Relaxed point defects in AgAu2O15Sc6Ga3 (Cm)

Each is one defect in a periodic cell, named by the atoms that it adds and removes. Nearby atoms may have rearranged, and its site needn't be the most stable one. Unless it was free, the lattice is the bulk crystal's, which may come from another functional.

One O vacancy (Ag3Au6Ga9O44Sc18, charge +2), loosely relaxed in r2SCAN:
80
Lattice="8.4762 -4.8945 -0.0141 8.4762 4.8945 -0.0141 -0.0198 0 11.9671" pbc="T T T"
Ag 3.786 0.02 0.119
Au 6.557 1.624 0.101
Au 12.259 -1.668 0.167
O 6.568 -1.607 1.949
O 9.371 -3.319 2.011
O 9.469 0.003 2.026
O 12.194 1.593 1.96
O 9.395 3.304 1.963
O 15.119 -0.007 2.05
O 12.274 -1.715 2.24
O 6.452 1.608 2.161
O 3.849 0.12 2.255
Sc 2.811 -1.627 2.941
Sc 8.478 -1.607 2.91
Sc 8.487 1.628 2.897
Sc 14.1 1.616 2.891
Sc 11.114 -3.284 3.012
Sc 14.216 -1.483 3.005
Sc 5.722 -0.158 3.067
Sc 11.265 0.012 3.171
Sc 8.449 4.883 3.19
O 7.481 -3.171 4.019
O 4.701 -1.751 4.014
O 10.233 -1.663 4.022
O 1.877 -0.057 4.026
O 7.609 -0.033 4.007
O 13.242 0.092 4.01
O 10.313 1.712 3.995
O 7.565 3.192 4.013
O 5.554 0.138 5.607
O 11.29 -0.008 5.75
O 2.971 1.629 5.683
O 5.557 3.127 5.668
O 8.458 4.887 5.794
Ga 7.519 -3.249 5.941
Ga 4.699 -1.604 5.946
Ga 7.492 0.018 5.938
Ga 10.351 1.639 5.94
Ga 10.377 -1.653 5.971
Ga 1.891 0.017 5.979
Ga 13.172 -0.033 5.959
Ga 7.496 3.242 5.966
O 2.82 -1.62 6.062
O 8.466 1.628 6.075
O 8.476 -1.603 6.165
O 14.096 1.628 6.157
Ga 4.702 1.626 6.334
O 7.578 -3.338 7.872
O 10.491 -1.699 7.889
O 4.755 -1.484 7.887
O 13.139 -0.149 7.88
O 7.341 0.032 7.879
O 1.874 0.107 7.899
O 10.404 1.576 7.884
O 7.419 3.295 7.886
O 4.708 1.633 8.129
Sc 8.469 -1.621 8.707
Sc 14.123 1.614 8.697
Sc 2.835 -1.613 8.828
Sc 8.462 1.61 8.799
Sc 16.918 0.004 8.943
Sc 11.282 -0.007 8.993
Sc 14.127 -1.604 9.118
Sc 2.794 1.621 9.14
Sc 5.646 -0.036 9.174
O 9.354 -0.033 9.777
O 12.291 1.655 9.845
O 9.418 3.235 9.847
O 9.352 -3.218 9.926
O 6.637 -1.724 9.868
O 15.042 0.069 9.853
O 3.704 -0.058 9.983
O 6.666 1.646 10.035
O 12.219 -1.61 10.093
Au 9.371 -3.271 11.946
Au 6.585 -1.651 11.881
Ag 9.409 0 11.887
Ag 15.095 0.053 11.929
Au 12.227 1.62 11.886
Au 9.397 3.274 11.893

One O vacancy (Ag3Au6Ga9O44Sc18, charge +1, atomic moments summing to 0.5 μB), loosely relaxed in r2SCAN:
80
Lattice="8.4762 -4.8945 -0.0141 8.4762 4.8945 -0.0141 -0.0198 0 11.9671" pbc="T T T"
Au 9.409 -3.268 0
Ag 15.094 0.019 -0.012
Au 12.249 -1.646 0.138
Ag 3.779 0.024 0.092
Au 6.572 1.628 0.074
O 12.194 1.591 1.949
O 9.391 3.298 1.948
O 9.425 -3.316 2.03
O 6.551 -1.577 1.967
O 9.465 0.004 2.008
O 15.092 -0.046 2.077
O 6.479 1.611 2.122
O 12.255 -1.685 2.195
O 3.821 0.081 2.208
Sc 2.811 -1.626 2.918
Sc 8.478 -1.615 2.886
Sc 8.478 1.623 2.882
Sc 14.106 1.616 2.876
Sc 11.212 -3.286 3.131
Sc 14.165 -1.559 3.121
Sc 11.262 0.01 3.144
Sc 8.453 4.884 3.145
Sc 5.671 -0.082 3.152
O 7.484 -3.176 4.014
O 4.675 -1.757 4.023
O 10.231 -1.632 4.03
O 1.877 -0.094 4.037
O 7.627 -0.02 4.015
O 13.213 0.11 4.019
O 10.311 1.708 3.998
O 7.599 3.179 4.024
O 5.585 0.083 5.645
O 2.914 1.626 5.696
O 5.591 3.185 5.689
O 11.286 -0.002 5.784
O 16.933 0.002 5.798
Ga 7.522 -3.25 5.938
Ga 4.698 -1.621 5.948
Ga 7.508 0.01 5.937
Ga 10.351 1.64 5.932
Ga 10.364 -1.641 5.973
Ga 1.877 0.005 5.983
Ga 13.168 -0.013 5.963
Ga 7.515 3.252 5.968
O 2.818 -1.624 6.107
O 8.471 1.627 6.124
O 8.472 -1.612 6.171
Ga 4.704 1.631 6.213
O 14.107 1.63 6.163
O 7.58 -3.339 7.886
O 10.477 -1.689 7.893
O 4.758 -1.504 7.896
O 13.138 -0.129 7.885
O 7.357 0.017 7.885
O 1.859 0.103 7.905
O 10.409 1.572 7.889
O 7.433 3.31 7.891
O 4.707 1.634 8.04
Sc 8.467 -1.624 8.729
Sc 14.128 1.614 8.719
Sc 2.835 -1.612 8.809
Sc 8.462 1.611 8.77
Sc 11.282 -0.006 8.994
Sc 16.918 0.006 8.972
Sc 14.126 -1.61 9.08
Sc 5.645 -0.028 9.138
Sc 2.802 1.623 9.103
O 9.353 -0.025 9.777
O 12.286 1.66 9.844
O 9.423 3.228 9.841
O 9.368 -3.218 9.936
O 6.631 -1.712 9.878
O 15.035 0.056 9.867
O 3.712 -0.045 9.954
O 6.655 1.647 9.999
O 12.228 -1.622 10.056
Au 6.579 -1.636 11.903
Ag 9.405 -0.004 11.879
Au 12.229 1.622 11.882
Au 9.394 3.269 11.883

One Ag vacancy (Ag2Au6Ga9O45Sc18, charge -1), loosely relaxed in r2SCAN:
80
Lattice="8.4762 -4.8945 -0.0141 8.4762 4.8945 -0.0141 -0.0198 0 11.9671" pbc="T T T"
Au 9.402 -3.269 -0.009
Au 12.248 -1.607 -0.016
Au 12.251 1.609 -0.019
Au 9.398 3.266 -0.016
O 9.369 -3.311 2.02
O 6.561 -1.593 2.015
O 12.2 -1.573 2.012
O 6.564 1.594 2.012
O 12.203 1.574 2.009
O 9.364 3.313 2.013
O 3.815 0.003 2.088
O 9.467 0.002 2.072
O 15.117 0.001 2.061
Sc 2.838 -1.585 2.895
Sc 8.475 -1.616 2.949
Sc 14.12 -1.623 2.923
Sc 2.84 1.587 2.911
Sc 14.12 1.622 2.926
Sc 8.474 1.618 2.951
Sc 5.584 0.002 3.127
Sc 11.269 0.001 3.199
Sc 16.928 0.001 3.178
O 7.488 -3.179 4.033
O 4.668 -1.726 4.029
O 10.311 -1.713 4.028
O 1.931 -0.006 4.037
O 7.594 0 4.028
O 13.25 -0.001 4.017
O 4.676 1.728 4.03
O 10.315 1.72 4.027
O 7.487 3.182 4.032
O 5.626 0.001 5.768
O 11.289 0 5.756
O 16.935 0.001 5.751
Ga 7.524 -3.259 5.975
Ga 4.7 -1.637 5.975
Ga 10.356 -1.643 5.975
Ga 1.873 0.001 5.988
Ga 7.514 0.001 5.963
Ga 13.175 0 5.958
Ga 4.699 1.638 5.98
Ga 10.356 1.643 5.971
Ga 7.525 3.26 5.973
O 2.823 -1.62 6.095
O 8.468 -1.628 6.098
O 14.122 -1.624 6.079
O 2.823 1.622 6.068
O 8.469 1.63 6.091
O 14.121 1.624 6.074
O 7.565 -3.328 7.918
O 4.75 -1.584 7.924
O 10.405 -1.586 7.915
O 1.77 0.008 7.934
O 7.416 0.001 7.911
O 13.08 0.001 7.905
O 4.741 1.581 7.928
O 10.401 1.578 7.913
O 7.568 3.325 7.917
Sc 8.471 -1.615 8.815
Sc 14.12 -1.623 8.828
Sc 8.472 1.613 8.821
Sc 14.119 1.621 8.835
Sc 2.841 -1.583 8.916
Sc 2.84 1.582 8.945
Sc 11.272 -0.001 9.042
Sc 16.929 -0.002 9.049
Sc 5.587 -0.003 9.108
O 9.415 -3.211 9.929
O 6.617 -1.684 9.925
O 12.27 -1.662 9.927
O 3.702 -0.005 9.885
O 9.35 -0.003 9.854
O 15.002 -0.002 9.854
O 6.615 1.681 9.923
O 12.265 1.664 9.922
O 9.42 3.21 9.924
Ag 9.395 -0.001 11.946
Ag 15.056 -0.001 11.94
Au 6.589 -1.634 11.953
Au 6.587 1.634 11.951

One Sc vacancy (Ag3Au6Ga9O45Sc17, charge -3), loosely relaxed in r2SCAN:
80
Lattice="8.4762 -4.8945 -0.0141 8.4762 4.8945 -0.0141 -0.0198 0 11.9671" pbc="T T T"
Au 12.254 -1.636 0.002
Ag 9.441 0.042 0.05
Ag 15.077 0.013 -0.008
Au 6.596 1.643 0.009
Au 9.479 -3.352 0.063
Au 6.484 -1.63 0.072
O 12.147 -1.641 2.033
O 6.629 1.569 2.043
O 12.283 1.56 2.01
O 9.311 3.255 2.015
O 9.45 -3.307 2.09
O 6.512 -1.643 2.099
O 3.791 0.087 2.086
O 9.422 0.062 2.123
O 15.084 0.075 2.083
Sc 2.815 -1.62 2.789
Sc 14.116 -1.622 2.815
Sc 8.466 -1.62 2.892
Sc 11.275 0.001 3.14
Sc 16.921 0.001 3.133
Sc 5.62 0.004 3.159
Sc 2.822 1.619 3.235
Sc 8.466 1.625 3.221
Sc 14.118 1.615 3.215
O 7.59 -3.183 4.038
O 4.563 -1.628 4.006
O 10.265 -1.62 4.033
O 1.914 -0.13 4.01
O 7.545 -0.083 4.037
O 13.21 -0.124 4.016
O 4.786 1.748 4.035
O 10.437 1.752 3.993
O 7.397 3.272 4.026
O 5.618 -0.01 5.749
O 11.288 0.025 5.746
O 2.824 1.606 5.697
O 8.49 1.643 5.689
O 14.104 1.632 5.678
O 8.478 4.887 5.747
Ga 7.538 -3.247 6.019
Ga 4.696 -1.635 5.965
Ga 10.346 -1.629 6.015
Ga 1.872 -0.007 5.97
Ga 7.526 -0.004 6.02
Ga 13.165 0.006 5.989
Ga 4.703 1.628 6.005
Ga 10.362 1.647 5.958
Ga 7.536 3.264 5.998
O 8.473 -1.621 6.095
O 2.823 -1.622 6.177
O 14.123 -1.624 6.192
O 7.355 -3.52 7.833
O 10.689 -1.659 7.829
O 7.362 0.305 7.831
O 4.816 -1.656 7.87
O 1.818 0.096 7.874
O 13.119 0.096 7.887
O 4.653 1.552 7.901
O 10.296 1.56 7.861
O 7.639 3.259 7.896
Sc 14.129 -1.616 8.71
Sc 2.826 -1.617 8.795
Sc 8.451 -4.826 8.98
Sc 5.703 -3.247 9.012
Sc 11.249 -3.243 9.001
Sc 5.692 -0.034 8.985
Sc 11.217 -0.039 8.979
Sc 8.474 1.555 9.011
O 12.321 -1.629 9.945
O 3.732 -0.063 9.852
O 15.026 -0.077 9.883
O 12.2 1.688 9.902
O 9.482 3.266 9.907
O 9.524 0.175 9.998
O 6.538 1.699 9.953
O 9.518 -3.47 10.052
O 6.366 -1.623 10.058
Ag 3.766 0.023 11.948
Au 12.232 1.629 11.935
Au 9.393 3.26 11.94

One Ga vacancy (Ag3Au6Ga8O45Sc18, charge -3), loosely relaxed in r2SCAN:
80
Lattice="8.4762 -4.8945 -0.0141 8.4762 4.8945 -0.0141 -0.0198 0 11.9671" pbc="T T T"
Au 6.589 -1.622 0.014
Ag 9.422 -0.005 -0.001
Au 12.244 1.622 -0.002
Au 9.422 3.264 0.013
O 9.367 -3.316 1.998
O 6.549 -1.581 2.042
O 12.174 -1.538 1.954
O 15.126 0.01 2.041
O 6.593 1.567 2.009
O 12.189 1.559 2.015
O 9.369 3.32 2.034
O 3.814 -0.043 2.07
O 9.489 -0.001 2.066
Sc 8.47 -1.616 2.935
Sc 8.468 1.611 2.947
Sc 14.116 1.622 2.925
Sc 5.622 3.226 2.941
Sc 2.827 -1.623 2.952
Sc 2.874 1.614 2.958
Sc 11.279 -0.012 3.22
Sc 16.921 0.002 3.193
Sc 5.607 0.023 3.387
O 4.655 1.739 3.872
O 7.485 -3.177 4.022
O 4.608 -1.779 4.015
O 10.319 -1.732 4.007
O 1.956 0.001 4.025
O 7.671 0.013 4.003
O 13.26 -0.016 3.999
O 10.31 1.716 4.03
O 7.478 3.175 4.018
O 5.711 -0.137 5.608
O 11.285 -0.004 5.712
O 8.464 4.89 5.728
Ga 7.529 -3.26 5.982
Ga 10.361 -1.666 5.967
Ga 4.718 -1.61 5.996
Ga 1.885 0.019 5.982
Ga 7.485 -0.003 5.988
Ga 13.188 -0.016 5.955
Ga 10.352 1.631 5.989
Ga 7.503 3.256 5.974
O 5.646 -3.262 6.084
O 2.821 -1.632 6.098
O 8.468 -1.623 6.072
O 8.468 1.62 6.08
O 11.143 -3.271 6.287
O 14.205 -1.478 6.295
O 7.579 -3.328 7.929
O 4.748 -1.576 7.95
O 10.363 -1.472 7.934
O 7.438 -0.008 7.944
O 13.006 0.086 7.922
O 10.396 1.563 7.931
O 7.677 3.31 7.948
O 1.739 -0.093 7.955
O 4.773 1.537 8.039
Sc 2.857 1.617 8.599
Sc 5.634 3.256 8.587
Sc 14.121 1.612 8.839
Sc 2.825 -1.617 8.857
Sc 8.481 -1.62 8.856
Sc 8.468 1.615 8.851
Sc 11.285 -0.01 9.108
Sc 5.593 0.056 9.069
Sc 8.464 4.877 9.103
O 14.99 -0.02 9.827
O 9.462 -3.215 9.901
O 12.267 -1.678 9.863
O 3.661 -0.012 9.88
O 9.34 0.005 9.904
O 6.649 1.702 9.93
O 6.618 -1.69 9.95
O 12.268 1.694 9.951
O 9.454 3.192 9.969
Au 9.411 -3.274 11.93
Au 12.217 -1.613 11.885
Ag 15.033 -0.025 11.914
Au 6.595 1.629 11.949
Ag 3.742 0.007 11.955

One Au vacancy (Ag3Au5Ga9O45Sc18, charge -1), relaxed in r2SCAN:
80
Lattice="8.4762 -4.8945 -0.0141 8.4762 4.8945 -0.0141 -0.0198 0 11.9671" pbc="T T T"
Au 6.589 -1.626 -0.003
Au 12.246 -1.614 -0.011
Ag 3.844 -0.039 -0.003
Ag 9.429 0.071 -0.011
Au 12.248 1.633 -0.019
O 6.543 -1.581 2.022
O 12.201 -1.582 2.012
O 6.546 1.582 2.021
O 12.197 1.582 2.011
O 9.376 3.296 2.002
O 9.372 -3.31 2.083
O 3.813 0.001 2.08
O 9.461 0.003 2.065
O 15.098 -0.002 2.051
Sc 11.236 -3.276 2.908
Sc 8.494 -1.667 2.909
Sc 2.814 -1.615 2.944
Sc 14.119 -1.625 2.949
Sc 14.12 1.618 2.928
Sc 8.462 1.615 2.957
Sc 8.473 -4.844 3.119
Sc 5.619 0.004 3.212
Sc 11.266 -0.004 3.187
O 7.455 -3.181 4.035
O 4.656 -1.718 4.031
O 10.327 -1.689 4.037
O 1.953 -0.03 4.043
O 7.592 0.001 4.034
O 13.24 0.001 4.019
O 4.662 1.716 4.041
O 10.313 1.713 4.025
O 7.487 3.182 4.03
O 8.466 -4.884 5.768
O 5.634 -0.004 5.77
O 11.291 0.009 5.766
Ga 7.523 -3.255 5.975
Ga 4.7 -1.638 5.975
Ga 10.354 -1.632 5.982
Ga 1.875 -0.002 5.981
Ga 7.527 -0.004 5.978
Ga 13.173 0.004 5.964
Ga 4.695 1.637 5.986
Ga 10.355 1.638 5.972
Ga 7.531 3.265 5.965
O 2.824 -1.633 6.099
O 8.475 -1.631 6.072
O 14.12 -1.619 6.084
O 2.813 1.628 6.081
O 8.477 1.629 6.091
O 14.112 1.628 6.075
O 7.55 -3.312 7.915
O 4.748 -1.573 7.923
O 10.411 -1.551 7.919
O 1.795 -0.014 7.923
O 7.437 -0.003 7.918
O 13.082 0.01 7.912
O 4.741 1.577 7.923
O 10.403 1.576 7.919
O 7.578 3.329 7.912
Sc 5.655 -3.272 8.849
Sc 2.827 -1.609 8.848
Sc 14.131 -1.616 8.808
Sc 8.473 1.621 8.82
Sc 11.247 -3.272 8.913
Sc 8.504 -1.664 8.92
Sc 5.631 0.009 9.041
Sc 8.481 -4.847 9.089
Sc 11.282 0.002 9.06
O 9.44 -3.215 9.874
O 6.6 -1.672 9.939
O 12.278 -1.664 9.93
O 3.715 -0.006 9.885
O 9.362 0.016 9.879
O 15.007 0.003 9.857
O 6.615 1.682 9.922
O 12.266 1.683 9.92
O 9.442 3.218 9.922
Ag 14.988 -0.04 11.938
Au 9.408 3.267 11.945
Au 6.573 1.629 11.955

One interstitial O atom (Ag3Au6Ga9O46Sc18, charge -2), loosely relaxed in r2SCAN:
82
Lattice="8.4762 -4.8945 -0.0141 8.4762 4.8945 -0.0141 -0.0198 0 11.9671" pbc="T T T"
Au 9.381 -3.298 0.022
Au 6.586 -1.655 0.002
Au 6.589 1.658 0.004
Au 9.38 3.298 0.023
Ag 9.438 -0.001 0.211
O 6.623 -1.627 2.033
O 12.212 -1.551 1.977
O 3.802 0 1.952
O 15.111 -0.001 2.002
O 6.623 1.628 2.034
O 12.211 1.552 1.976
O 9.317 -3.273 2.065
O 9.318 3.275 2.065
O 9.408 0 2.29
Sc 2.813 -1.628 2.853
Sc 14.129 -1.61 2.9
Sc 2.812 1.627 2.852
Sc 14.129 1.609 2.896
Sc 5.627 0 3.004
Sc 11.278 -0.001 3.24
Sc 16.929 0 3.209
Sc 8.458 -1.632 3.269
Sc 8.458 1.632 3.268
O 10.43 -1.77 4.04
O 4.652 -1.645 3.959
O 2.057 0 3.958
O 7.421 0 4.05
O 13.271 0.001 4.027
O 4.651 1.644 3.96
O 10.43 1.769 4.039
O 7.384 -3.279 4.071
O 7.386 3.279 4.07
O 0.146 0.001 5.604
O 8.464 -1.632 5.736
O 11.272 0 5.723
O 8.464 1.632 5.737
Ga 4.661 -1.579 5.904
Ga 1.943 0 5.909
O 5.643 0 5.914
Ga 4.662 1.58 5.905
Ga 10.334 -1.621 6.028
Ga 13.229 0.001 5.974
Ga 10.334 1.621 6.028
Ga 7.477 -3.365 6.057
O 11.287 -3.255 6.128
O 5.544 -3.155 6.086
Ga 7.534 0 6.079
O 5.545 3.157 6.082
O 11.287 3.256 6.123
Ga 7.478 3.365 6.057
O 15.24 0.001 7.166
O 7.732 -2.937 7.923
O 4.718 -1.56 7.915
O 1.771 -0.001 7.878
O 12.879 -0.001 7.867
O 4.72 1.562 7.915
O 7.731 2.937 7.923
O 10.309 -1.545 7.952
O 7.558 0.001 7.98
O 10.309 1.546 7.952
Sc 14.167 -1.573 8.559
Sc 14.166 1.573 8.555
Sc 16.83 0 8.738
Sc 2.81 -1.624 8.818
Sc 2.81 1.623 8.814
Sc 5.607 -0.001 8.988
Sc 11.287 0 9.112
Sc 8.488 -1.598 9.161
Sc 8.488 1.597 9.16
O 15.01 0 9.749
O 3.687 0 9.825
O 6.534 -1.675 9.948
O 12.287 -1.692 9.881
O 6.534 1.674 9.95
O 12.288 1.69 9.881
O 9.437 -3.311 9.955
O 9.436 3.31 9.955
O 9.443 0 10.097
Au 12.247 -1.614 11.906
Ag 3.714 0.002 11.872
Ag 15.054 0 11.854
Au 12.25 1.614 11.905

One interstitial Ag atom (Ag4Au6Ga9O45Sc18, charge +1), loosely relaxed in r2SCAN:
82
Lattice="8.4762 -4.8945 -0.0141 8.4762 4.8945 -0.0141 -0.0198 0 11.9671" pbc="T T T"
Au 9.455 -3.234 -0.003
Au 6.437 -1.843 0.015
Au 12.44 -1.787 -0.018
Ag 3.724 -0.004 -0.001
Ag 15.155 0.004 -0.021
Au 6.418 1.849 0.014
Au 12.431 1.783 -0.02
Au 9.438 3.232 -0.004
Ag 10.608 -0.008 0.201
O 9.399 -3.303 2.023
O 6.546 -1.611 2.032
O 12.253 -1.606 2.011
O 6.545 1.613 2.031
O 12.252 1.607 2.01
O 9.397 3.303 2.023
O 3.836 0 2.079
O 9.483 -0.001 2.091
O 15.142 0 2.071
Sc 2.843 -1.614 2.964
Sc 8.49 -1.62 2.96
Sc 14.147 -1.613 2.971
Sc 2.844 1.613 2.965
Sc 8.49 1.619 2.959
Sc 14.147 1.613 2.969
Sc -0.003 0.001 3.218
Sc 5.631 0 3.221
Sc 11.284 -0.001 3.256
O 7.515 -3.175 4.045
O 10.341 -1.721 4.035
O 1.973 -0.001 4.047
O 7.605 0 4.026
O 13.265 0.001 4.041
O 10.341 1.722 4.035
O 7.516 3.175 4.044
O 4.677 -1.715 4.055
O 4.677 1.714 4.055
O 0.004 0 5.774
O 5.659 0 5.771
O 11.301 0 5.753
Ga 7.553 -3.256 5.986
Ga 4.718 -1.633 5.991
Ga 10.372 -1.638 5.984
Ga 1.885 0 5.995
Ga 7.535 0.001 5.988
Ga 13.189 0.001 5.979
Ga 4.718 1.634 5.992
Ga 10.372 1.638 5.984
Ga 7.553 3.257 5.986
O 5.668 -3.268 6.128
O 2.834 -1.625 6.13
O 8.491 -1.616 6.104
O 2.834 1.626 6.127
O 8.491 1.618 6.105
O 5.668 3.269 6.126
O 7.619 -3.324 7.929
O 4.773 -1.556 7.93
O 10.429 -1.565 7.93
O 1.794 0.001 7.947
O 13.087 0 7.917
O 4.773 1.556 7.931
O 10.429 1.563 7.93
O 7.618 3.324 7.929
O 7.449 0.001 7.953
Sc 5.68 -3.279 8.806
Sc 2.848 -1.613 8.834
Sc 8.514 -1.626 8.825
Sc 2.849 1.613 8.838
Sc 8.514 1.625 8.823
Sc 5.68 3.278 8.808
Sc 0.005 -0.001 9.103
Sc 5.637 -0.001 9.071
Sc 11.317 -0.002 9.067
O 9.466 -3.201 9.94
O 6.604 -1.717 9.949
O 12.322 -1.704 9.926
O 3.718 -0.001 9.889
O 9.407 0 9.886
O 15.028 0 9.86
O 12.32 1.702 9.922
O 9.466 3.199 9.939
O 6.602 1.716 9.95
Ag 8.149 0.007 11.688

One interstitial Sc atom (Ag3Au6Ga9O45Sc19, charge +3), loosely relaxed in r2SCAN:
82
Lattice="8.4762 -4.8945 -0.0141 8.4762 4.8945 -0.0141 -0.0198 0 11.9671" pbc="T T T"
Au 6.553 -1.676 0.049
Ag 15.807 0.009 -0.003
Au 6.556 1.675 0.051
Sc 13.303 0.001 1.054
O 12.297 -1.53 1.948
O 12.301 1.534 1.949
O 9.393 -3.306 1.951
O 3.793 0.001 1.985
O 9.391 3.31 1.953
O 6.504 -1.667 2.082
O 9.5 0.002 2.058
O 14.977 0.003 2.099
O 6.504 1.672 2.082
Sc 2.818 -1.603 2.893
Sc 8.462 -1.617 2.891
Sc 2.819 1.605 2.893
Sc 8.462 1.62 2.892
Sc 5.619 0.002 3.108
Sc 0.023 0.002 3.181
Sc 11.164 0.001 3.347
Sc 5.699 -3.175 3.412
Sc 5.697 3.178 3.41
O 7.629 -3.194 4.034
O 10.317 -1.752 4.014
O 4.568 -1.606 4.044
O 1.952 0.001 3.996
O 7.588 0 3.992
O 13.149 0.002 3.972
O 4.567 1.609 4.044
O 10.318 1.755 4.013
O 7.627 3.199 4.033
O 11.272 0.002 5.73
O 5.654 -3.265 5.768
O 5.648 0.002 5.799
O 16.939 0.001 5.782
O 5.653 3.269 5.768
Ga 1.868 0.001 5.943
Ga 7.548 -3.261 6.028
Ga 4.705 -1.611 6.012
Ga 10.332 -1.65 5.961
Ga 7.52 0.001 5.96
Ga 13.16 0.002 6.02
Ga 4.705 1.615 6.012
Ga 10.332 1.653 5.962
Ga 7.547 3.264 6.028
O 8.458 -1.624 6.097
O 8.458 1.627 6.091
O 2.818 -1.616 6.174
O 2.818 1.619 6.173
O 7.473 -3.319 7.934
O 4.805 -1.645 7.912
O 10.367 -1.547 7.891
O 1.723 0.001 7.893
O 7.427 0.002 7.93
O 13.15 0.002 7.903
O 10.365 1.549 7.892
O 4.804 1.648 7.912
O 7.473 3.32 7.934
Sc 2.801 -1.607 8.709
Sc 2.801 1.608 8.71
Sc 8.454 -1.606 8.834
Sc 8.453 1.607 8.839
Sc 5.646 -3.268 9
Sc 5.633 0.001 9.033
Sc 11.232 0.001 8.987
Sc 16.919 0.001 8.992
Sc 5.647 3.269 9
O 3.692 0 9.791
O 9.439 -3.215 9.879
O 12.182 -1.716 9.875
O 9.354 0 9.873
O 12.182 1.717 9.874
O 9.438 3.217 9.879
O 6.604 -1.652 9.993
O 15.006 0 9.976
O 6.603 1.654 9.994
Au 9.449 -3.214 11.894
Au 12.041 -1.931 11.852
Ag 3.76 0.002 11.868
Ag 9.354 0 11.947
Au 12.043 1.937 11.851
Au 9.44 3.223 11.896

One interstitial Sc atom (Ag3Au6Ga9O45Sc19, charge +2, atomic moments summing to 0.7 μB), loosely relaxed in r2SCAN:
82
Lattice="8.4762 -4.8945 -0.0141 8.4762 4.8945 -0.0141 -0.0198 0 11.9671" pbc="T T T"
Ag 9.378 0.001 -0.016
Au 6.56 -1.71 0.054
Au 6.559 1.709 0.054
Sc 13.382 0.001 1.026
O 9.416 -3.279 1.958
O 12.315 -1.519 1.954
O 3.806 0.002 1.997
O 12.318 1.523 1.954
O 9.416 3.283 1.958
O 6.508 -1.668 2.1
O 9.499 0.002 2.072
O 6.508 1.673 2.099
O 14.937 0.002 2.198
Sc 2.827 -1.607 2.897
Sc 8.468 -1.617 2.9
Sc 2.826 1.61 2.895
Sc 8.468 1.62 2.9
Sc 0.011 0.001 3.102
Sc 5.621 0.002 3.115
Sc 11.182 0.001 3.331
Sc 5.702 -3.192 3.418
Sc 5.701 3.195 3.417
O 7.635 -3.2 4.035
O 10.326 -1.75 4.014
O 1.937 0.001 3.983
O 7.591 0.002 3.997
O 13.133 0.001 4.035
O 10.327 1.752 4.013
O 7.634 3.203 4.036
O 4.57 -1.614 4.051
O 4.57 1.617 4.051
O 11.246 0.002 5.732
O 5.655 -3.261 5.769
O 5.648 0.002 5.792
O 16.935 0.002 5.8
O 5.654 3.265 5.77
Ga 1.859 0.002 5.932
Ga 7.545 -3.265 6.027
Ga 4.704 -1.612 6.013
Ga 10.326 -1.65 5.959
Ga 7.52 0.002 5.961
Ga 13.144 0.002 6.016
Ga 4.703 1.615 6.013
Ga 10.327 1.653 5.959
Ga 7.545 3.268 6.027
O 8.453 -1.625 6.088
O 8.453 1.628 6.087
O 2.813 -1.614 6.171
O 2.812 1.618 6.171
O 7.478 -3.307 7.933
O 4.793 -1.63 7.91
O 10.36 -1.546 7.887
O 1.713 0.002 7.892
O 7.417 0.002 7.925
O 13.111 0.003 7.891
O 10.36 1.549 7.886
O 4.793 1.633 7.911
O 7.48 3.309 7.933
Sc 2.793 -1.605 8.708
Sc 2.793 1.608 8.709
Sc 8.445 -1.606 8.838
Sc 8.446 1.608 8.839
Sc 14.112 -1.623 8.976
Sc 11.225 0.001 8.997
Sc 16.898 0.001 9.018
Sc 14.112 1.625 8.978
Sc 5.628 0.001 9.05
O 3.682 0.001 9.79
O 9.443 -3.203 9.871
O 12.171 -1.717 9.87
O 9.342 0.001 9.869
O 14.959 0 9.879
O 12.169 1.719 9.869
O 9.444 3.206 9.87
O 6.599 -1.654 9.987
O 6.599 1.657 9.988
Au 9.486 -3.18 11.895
Au 12.03 -1.93 11.86
Ag 3.779 0.002 11.874
Ag 15.855 0 11.911
Au 12.037 1.934 11.859
Au 9.48 3.19 11.895

One interstitial Ga atom (Ag3Au6Ga10O45Sc18, charge +3), loosely relaxed in r2SCAN:
82
Lattice="8.4762 -4.8945 -0.0141 8.4762 4.8945 -0.0141 -0.0198 0 11.9671" pbc="T T T"
Au 6.567 -1.653 0.047
Ag 9.35 0.001 -0.015
Ag 15.605 -0.025 -0.008
Au 6.57 1.657 0.048
Ga 13.279 0.007 1.105
O 9.388 -3.315 1.948
O 9.389 3.318 1.949
O 12.293 -1.474 1.984
O 3.787 0.002 1.986
O 12.292 1.482 1.985
O 6.498 -1.666 2.078
O 9.488 0.003 2.066
O 14.875 0.001 2.081
O 6.501 1.67 2.079
Sc 2.812 -1.601 2.892
Sc 8.453 -1.618 2.894
Sc 2.812 1.606 2.89
Sc 8.453 1.621 2.899
Sc 5.616 0.002 3.106
Sc 0.04 0.001 3.179
Sc 5.675 -3.187 3.393
Sc 11.166 0.001 3.354
Sc 5.674 3.192 3.392
O 7.61 -3.215 4.018
O 10.314 -1.759 4.01
O 4.564 -1.608 4.038
O 1.95 0.002 3.996
O 7.58 -0.001 3.991
O 13.143 0.002 4.03
O 4.563 1.613 4.037
O 10.316 1.762 4.01
O 7.609 3.22 4.017
O 11.26 0.002 5.748
O 5.656 -3.257 5.779
O -0.007 0.002 5.815
O 5.646 0.003 5.805
O 5.656 3.261 5.78
Ga 1.874 0.002 5.949
Ga 7.546 -3.26 6.02
Ga 10.334 -1.652 5.963
Ga 4.706 -1.612 6.012
Ga 7.522 0.002 5.959
Ga 13.16 0.002 6.022
Ga 4.704 1.617 6.011
Ga 10.334 1.656 5.964
Ga 7.547 3.263 6.02
O 8.46 -1.626 6.08
O 8.46 1.629 6.071
O 2.822 -1.617 6.166
O 2.821 1.621 6.164
O 7.485 -3.31 7.928
O 4.805 -1.65 7.919
O 10.374 -1.556 7.899
O 1.751 0.002 7.898
O 7.44 0.003 7.927
O 13.156 0.003 7.907
O 10.372 1.559 7.899
O 4.803 1.652 7.918
O 7.487 3.31 7.929
Sc 2.813 -1.608 8.734
Sc 2.812 1.61 8.738
Sc 8.463 -1.606 8.841
Sc 8.463 1.606 8.848
Sc 8.458 -4.893 8.988
Sc 5.66 -3.265 8.994
Sc 5.643 0.001 9.031
Sc 11.239 0 8.982
Sc 5.659 3.266 8.991
O 3.708 0.001 9.803
O 9.447 -3.225 9.883
O 12.196 -1.698 9.906
O 9.364 -0.001 9.876
O 15.05 -0.001 9.939
O 12.195 1.7 9.906
O 9.45 3.227 9.883
O 6.614 -1.65 9.989
O 6.613 1.653 9.991
Au 9.458 -3.256 11.894
Au 12.066 -1.806 11.891
Ag 3.785 0.005 11.876
Au 12.061 1.813 11.891
Au 9.463 3.266 11.895
